Relaxed point defects in ReW2Rh3 (P2/m)

Each is one defect in a periodic cell, named by the atoms that it adds and removes. Nearby atoms may have rearranged, and its site needn't be the most stable one. Unless it was free, the lattice is the bulk crystal's, which may come from another functional.

One W vacancy (Re12Rh36W23), relaxed in r2SCAN:
71
Lattice="6.3584 -5.4371 -6.5868 6.3584 5.4371 -6.5868 -11.031 0 26.438" pbc="T T T"
W 11.119 0 -10.963
Re 6.358 -2.711 -6.581
Rh 8.769 -1.357 -6.561
Re 6.36 0 -6.585
Rh 8.769 1.357 -6.561
Re 6.358 2.711 -6.581
W 4.794 -2.726 -4.377
Rh 7.17 -1.356 -4.376
W 4.784 0 -4.377
Rh 7.17 1.356 -4.376
W 4.794 2.726 -4.377
Rh 3.998 -4.079 -2.174
Rh 3.99 -1.361 -2.188
Rh 3.99 1.361 -2.188
Rh 3.998 4.079 -2.174
W 6.365 0 -2.137
Rh 2.391 -1.36 -0.005
Re 0.019 0 0.016
Re 4.811 0 0.013
Rh 2.391 1.36 -0.005
Re 4.786 -2.694 0.054
Re 4.786 2.694 0.054
Rh 0.809 -1.353 2.212
Rh 0.809 1.353 2.212
W 3.18 -2.655 2.25
W 3.18 2.655 2.25
Rh 2.436 -4.081 4.428
W 0.022 -2.717 4.413
Rh 2.461 -1.347 4.443
W 0.034 0 4.383
W 4.749 0 4.362
Rh 2.461 1.347 4.443
W 0.022 2.717 4.413
Rh 2.436 4.081 4.428
Rh 0.858 -4.077 6.627
Rh 0.829 -1.356 6.629
Re -1.557 0 6.617
Rh 0.829 1.356 6.629
Rh 0.858 4.077 6.627
Re 3.244 0 6.682
Rh -0.742 -4.079 8.826
Rh -0.759 -1.357 8.826
W -3.116 0 8.823
W 1.654 0 8.846
Rh -0.759 1.357 8.826
Rh -0.742 4.079 8.826
W 1.643 -2.729 8.857
W 1.643 2.729 8.857
W -1.538 -2.729 11.013
W -1.528 0 11.023
W -1.538 2.729 11.013
Rh 0.88 -1.359 11.062
Rh 0.88 1.359 11.062
Re -3.117 -2.725 13.217
Re -3.11 0 13.222
Re -3.117 2.725 13.217
Rh -0.716 -1.365 13.251
Rh -0.716 1.365 13.251
Rh -2.309 -4.076 15.439
Rh -2.314 -1.36 15.448
W -4.687 0 15.445
Rh -2.314 1.36 15.448
Rh -2.309 4.076 15.439
Rh -5.478 -1.352 17.646
W -3.091 0 17.649
Rh -5.478 1.352 17.646
W -3.088 -2.721 17.664
W -3.088 2.721 17.664
Rh -7.086 -1.353 19.809
Rh -7.086 1.353 19.809
W -9.452 0 24.212

One Re vacancy (Re11Rh36W24), relaxed in r2SCAN:
71
Lattice="6.3584 -5.4371 -6.5868 6.3584 5.4371 -6.5868 -11.031 0 26.438" pbc="T T T"
W 11.211 0 -11.02
Re 6.358 -2.696 -6.587
Rh 8.765 -1.35 -6.57
Re 6.358 0 -6.587
Rh 8.765 1.35 -6.57
Re 6.358 2.696 -6.587
W 4.766 -2.726 -4.392
Rh 7.171 -1.352 -4.384
W 4.778 0 -4.367
Rh 7.171 1.352 -4.384
W 4.766 2.726 -4.392
Rh 3.997 -4.087 -2.202
Rh 3.999 -1.356 -2.179
W 6.388 0 -2.186
Rh 3.999 1.356 -2.179
Rh 3.997 4.087 -2.202
Re 4.779 -2.714 0.027
Rh 2.431 -1.378 0.019
Re 4.809 0 0.029
Rh 2.431 1.378 0.019
Re 4.779 2.714 0.027
W 3.223 -2.72 2.248
Rh 0.771 -1.358 2.19
W 3.183 0 2.212
Rh 0.771 1.358 2.19
W 3.223 2.72 2.248
Rh 2.439 -4.078 4.441
W 0.026 -2.713 4.386
Rh 2.437 -1.359 4.442
W 0.016 0 4.413
W 4.811 0 4.426
Rh 2.437 1.359 4.442
W 0.026 2.713 4.386
Rh 2.439 4.078 4.441
Rh 0.843 -4.078 6.632
Rh 0.843 -1.357 6.632
Re -1.556 0 6.613
Rh 0.843 1.357 6.632
Rh 0.843 4.078 6.632
Re 3.242 0 6.652
Rh -0.753 -4.078 8.823
Rh -0.751 -1.359 8.823
W -3.125 0 8.838
Rh -0.751 1.359 8.823
Rh -0.753 4.078 8.823
W 1.66 -2.713 8.878
W 1.67 0 8.852
W 1.66 2.713 8.878
W -1.537 -2.72 11.017
W -1.537 2.72 11.017
Rh 0.915 -1.358 11.074
W -1.497 0 11.053
Rh 0.915 1.358 11.074
Re -3.094 -2.714 13.238
Rh -0.745 -1.378 13.246
Re -3.123 0 13.235
Rh -0.745 1.378 13.246
Re -3.094 2.714 13.238
Rh -2.313 -1.356 15.443
Rh -2.313 1.356 15.443
Rh -2.311 -4.087 15.467
W -4.702 0 15.45
Rh -2.311 4.087 15.467
Rh -5.485 -1.352 17.648
W -3.093 0 17.632
Rh -5.485 1.352 17.648
W -3.081 -2.726 17.656
W -3.081 2.726 17.656
Rh -7.08 -1.35 19.834
Rh -7.08 1.35 19.834
W -9.525 0 24.285

One Rh vacancy (Re12Rh35W24), relaxed in r2SCAN:
71
Lattice="6.3584 -5.4371 -6.5868 6.3584 5.4371 -6.5868 -11.031 0 26.438" pbc="T T T"
W 11.137 0.003 -10.956
Re 6.386 -5.361 -6.584
Re 6.386 -2.795 -6.584
Rh 8.759 -1.368 -6.572
Rh 8.759 1.359 -6.572
W 4.778 -2.721 -4.37
Rh 7.15 -1.36 -4.397
W 4.772 0.004 -4.362
Rh 7.177 1.359 -4.374
W 4.772 2.714 -4.362
Rh 3.982 -4.078 -2.182
Rh 4.009 -1.358 -2.16
W 6.381 0.003 -2.187
Rh 3.927 1.359 -2.154
Rh 4.009 4.077 -2.16
Re 4.805 -2.781 0.029
Rh 2.4 -1.351 0.015
Re 4.774 0.076 0.028
Re 4.774 2.643 0.028
W 3.231 -2.716 2.241
Rh 0.792 -1.358 2.19
W 3.201 0.011 2.199
Rh 0.874 1.359 2.184
W 3.201 2.708 2.199
Rh 2.446 -4.078 4.442
W 0.023 -2.721 4.4
Rh 2.423 -1.355 4.423
W 0.028 0.004 4.392
W 4.814 -0.007 4.43
W 0.028 2.714 4.392
Rh 2.423 4.073 4.423
Rh 2.444 1.359 4.452
Rh 0.867 -4.078 6.644
Rh 0.814 -1.364 6.619
Re 3.243 -0.059 6.647
Re -1.553 0.062 6.616
Rh 0.854 1.359 6.647
Rh 0.814 4.082 6.619
Rh -0.742 -4.078 8.834
Rh -0.759 -1.361 8.822
W -3.128 -0.003 8.827
Rh -0.736 1.359 8.832
Rh -0.759 4.08 8.822
W 1.664 -2.715 8.862
W 1.672 -0.007 8.865
W 1.672 2.726 8.865
W -1.544 -2.711 11.016
W -1.535 -0.004 11.02
Rh 0.87 1.359 11.048
W -1.535 2.723 11.02
Rh 0.887 -1.357 11.059
Re -3.115 -2.659 13.234
Re -3.115 -0.06 13.234
Rh -0.739 1.359 13.237
Re -3.115 2.778 13.234
Rh -0.686 -1.355 13.263
Rh -2.316 -4.078 15.429
W -4.695 -0.004 15.448
Rh -2.318 1.359 15.439
Rh -2.295 -1.364 15.459
Rh -2.295 4.082 15.459
Rh -5.472 -1.361 17.646
W -3.103 -0.003 17.641
Rh -5.494 1.359 17.637
W -3.103 2.722 17.641
W -3.073 -2.729 17.683
Rh -7.045 -1.364 19.849
Rh -7.084 1.359 19.821
Re -4.677 0.062 19.852
Re -4.677 2.656 19.852
W -9.431 0.011 24.27
